Relaxed structures: P-3m1 MgCl2(0001) on F-43m ZnS(110)

11 cells of MgCl2(0001) on 6 of ZnS(110), with [5-4-10] along [1-1-1]; the film is strained by +2.4% and −4.0% in the plane and +0.6% along its normal. The learned potential PET-MAD placed the film on the substrate, for up to three pairs of terminations. DFT then relaxed up to 6 Å on each side of the interface, with the rest of the substrate held and the rest of the film rigid, and the same atoms of each slab alone.

The strained slab of P-3m1 MgCl2(0001) alone (88 Cl and 44 Mg atoms), relaxed in r2SCAN+rVV10:
132
Lattice="7.595 5.3705 0 -7.595 10.7409 0 0 0 33.6" pbc="T T F"
Cl 1.965 2.412 6.647
Cl -0.798 4.853 6.646
Cl 2.655 5.831 6.644
Cl 6.108 6.807 6.647
Cl -3.559 7.295 6.647
Cl -0.107 8.27 6.647
Cl 3.346 9.248 6.647
Cl -6.321 9.736 6.646
Cl -2.869 10.712 6.647
Cl 0.583 11.69 6.646
Cl -2.178 14.131 6.647
Mg -0.096 2.911 8.034
Mg 3.356 3.888 8.035
Mg 6.809 4.864 8.034
Mg -2.858 5.352 8.034
Mg 0.595 6.327 8.032
Mg 4.047 7.304 8.033
Mg -2.167 8.769 8.034
Mg 1.285 9.747 8.034
Mg -4.929 11.211 8.034
Mg -1.477 12.187 8.032
Mg 1.975 13.164 8.033
Cl 0.609 0.963 9.41
Cl -2.153 3.404 9.41
Cl 1.301 4.382 9.412
Cl 4.753 5.358 9.411
Cl -1.46 6.822 9.41
Cl 1.99 7.799 9.41
Cl -4.224 9.264 9.41
Cl -0.772 10.241 9.411
Cl 2.68 11.217 9.411
Cl -3.533 12.682 9.41
Cl -0.082 13.657 9.411
Cl 2.075 2.468 12.491
Cl -0.686 4.909 12.491
Cl 2.766 5.886 12.491
Cl 6.218 6.862 12.491
Cl -3.448 7.35 12.491
Cl 0.004 8.327 12.491
Cl 3.456 9.303 12.491
Cl -6.21 9.791 12.491
Cl -2.758 10.768 12.491
Cl 0.694 11.744 12.491
Cl -2.067 14.186 12.491
Mg 0.012 2.961 13.87
Mg 3.464 3.938 13.87
Mg 6.917 4.914 13.87
Mg -2.75 5.402 13.87
Mg 0.702 6.379 13.87
Mg 4.155 7.355 13.87
Mg -5.512 7.844 13.87
Mg -2.059 8.82 13.87
Mg 1.393 9.796 13.87
Mg -4.821 11.261 13.87
Mg -1.369 12.238 13.87
Cl 0.712 1.014 15.246
Cl -2.05 3.456 15.246
Cl 1.402 4.432 15.246
Cl 4.854 5.408 15.246
Cl -1.36 6.873 15.246
Cl 2.093 7.85 15.246
Cl -4.121 9.314 15.246
Cl -0.669 10.291 15.246
Cl 2.783 11.267 15.246
Cl -3.431 12.732 15.246
Cl 0.021 13.708 15.246
Cl 2.075 2.468 18.371
Cl -0.686 4.909 18.371
Cl 2.766 5.886 18.371
Cl 6.218 6.862 18.371
Cl -3.448 7.35 18.371
Cl 0.004 8.327 18.371
Cl 3.456 9.303 18.371
Cl -6.21 9.791 18.371
Cl -2.758 10.768 18.371
Cl 0.694 11.744 18.371
Cl -2.067 14.186 18.371
Mg 0.012 2.961 19.75
Mg 3.464 3.938 19.75
Mg 6.917 4.914 19.75
Mg -2.75 5.402 19.75
Mg 0.702 6.379 19.75
Mg 4.155 7.355 19.75
Mg -5.512 7.844 19.75
Mg -2.059 8.82 19.75
Mg 1.393 9.796 19.75
Mg -4.821 11.261 19.75
Mg -1.369 12.238 19.75
Cl 0.712 1.014 21.127
Cl -2.05 3.456 21.127
Cl 1.402 4.432 21.127
Cl 4.854 5.408 21.127
Cl -1.36 6.873 21.127
Cl 2.093 7.85 21.127
Cl -4.121 9.314 21.127
Cl -0.669 10.291 21.127
Cl 2.783 11.267 21.127
Cl -3.431 12.732 21.127
Cl 0.021 13.708 21.127
Cl 2.167 2.509 24.196
Cl -0.595 4.95 24.196
Cl 2.858 5.926 24.196
Cl 6.31 6.903 24.196
Cl -3.356 7.391 24.196
Cl 0.096 8.367 24.196
Cl 3.548 9.344 24.196
Cl -6.118 9.832 24.196
Cl -2.666 10.809 24.196
Cl 0.786 11.785 24.196
Cl -1.976 14.226 24.196
Mg 0.11 3.003 25.572
Mg 3.562 3.979 25.572
Mg -2.652 5.444 25.572
Mg 0.801 6.42 25.572
Mg 4.253 7.397 25.572
Mg -5.413 7.885 25.572
Mg -1.961 8.862 25.572
Mg 1.491 9.838 25.572
Mg -4.723 11.303 25.572
Mg -1.271 12.279 25.572
Mg -0.58 15.697 25.572
Cl 0.811 1.06 26.956
Cl -1.95 3.501 26.956
Cl 1.502 4.478 26.956
Cl 4.954 5.454 26.956
Cl -1.26 6.919 26.956
Cl 2.192 7.895 26.956
Cl -4.022 9.36 26.956
Cl -0.569 10.336 26.956
Cl 2.883 11.313 26.956
Cl -3.331 12.777 26.956
Cl 0.121 13.754 26.956
